Relaxed structures: I4/mmm In(001) on Pm-3n Nb3Ge(100)

5 cells of In(001) on 2 of Nb3Ge(100), with [2-10] along [011]; the film is strained by −1.8% and −1.8% in the plane and +4.1% along its normal. The learned potential PET-MAD placed the film on the substrate, for up to three pairs of terminations. DFT then relaxed up to 6 Å on each side of the interface, with the rest of the substrate held and the rest of the film rigid, and the same atoms of each slab alone.

The strained slab of I4/mmm In(001) alone (In25), relaxed in r2SCAN+rVV10:
25
Lattice="5.1336 5.1336 0 -5.1336 5.1336 0 0 0 23.04" pbc="T T F"
In -0.961 2.924 6.418
In 3.145 4.978 6.418
In 0.065 6.004 6.418
In -3.015 7.031 6.418
In 1.092 9.085 6.418
In 0.065 0.87 8.925
In 1.092 3.951 8.925
In -1.988 4.977 8.925
In 2.119 7.031 8.925
In -0.961 8.057 8.925
In -0.957 2.929 11.519
In 3.15 4.982 11.519
In 0.07 6.009 11.519
In -3.01 7.036 11.519
In 1.097 9.089 11.519
In 0.068 0.867 13.932
In 1.094 3.947 13.932
In -1.986 4.974 13.932
In 2.121 7.028 13.932
In -0.959 8.054 13.932
In -0.959 2.923 16.353
In 3.148 4.977 16.353
In 0.068 6.003 16.353
In -3.012 7.03 16.353
In 1.094 9.084 16.353

The interface (Ge10In25Nb30), relaxed in r2SCAN+rVV10:
65
Lattice="5.1336 5.1336 0 -5.1336 5.1336 0 0 0 38.4" pbc="T T F"
Nb -0.009 2.557 7.379
Nb -0.009 7.691 7.379
Nb -2.568 3.801 8.638
Nb 2.565 3.801 8.638
Ge -0.005 5.129 8.592
Ge 5.128 5.129 8.592
Nb -2.57 6.461 8.649
Nb 2.564 6.461 8.649
Nb 0.004 2.564 9.775
Nb 0.004 7.698 9.775
Nb -3.842 5.132 11.124
Nb -1.29 5.132 11.127
Nb 1.292 5.132 11.124
Nb 3.844 5.132 11.127
Ge -2.564 2.565 11.213
Ge -2.564 7.698 11.213
Nb 0.003 2.566 12.413
Nb 0.003 7.699 12.413
Ge 0 0 13.713
Nb -2.567 3.85 13.713
Nb 2.567 3.85 13.713
Ge 0 5.134 13.713
Nb -2.567 6.417 13.713
Nb 2.567 6.417 13.713
Nb 0.014 2.564 15.01
Nb -0.004 7.698 15.009
Ge -2.562 2.564 16.242
Nb -3.822 5.132 16.242
Nb -1.301 5.134 16.249
Nb 1.31 5.126 16.241
Nb 3.835 5.129 16.244
Ge -2.561 7.698 16.286
Nb 0.038 2.561 17.657
Nb -0.022 7.696 17.654
Ge -5.121 5.124 18.627
Ge 0.009 5.13 18.622
Nb -2.533 3.859 18.772
Nb 2.557 6.389 18.758
Nb 2.59 3.864 18.856
Nb -2.569 6.394 18.857
In -0.277 2.496 20.519
In 0.316 7.71 20.525
In -2.421 4.667 21.569
In 2.518 5.577 21.568
In -2.56 7.698 21.613
In 0.116 1.444 23.392
In -0.236 8.754 23.362
In 1.036 4.396 23.885
In 2.5 7.694 23.855
In -1.775 6.109 24.135
In 2.334 3.081 26.495
In -0.746 4.108 26.495
In -3.826 5.134 26.495
In 3.36 6.161 26.495
In 0.28 7.188 26.495
In 0.278 2.046 28.908
In -2.802 3.073 28.908
In 1.305 5.126 28.908
In -1.776 6.153 28.908
In -0.749 9.233 28.908
In 2.331 3.075 31.329
In -0.749 4.102 31.329
In -3.829 5.129 31.329
In 3.358 6.155 31.329
In 0.278 7.182 31.329
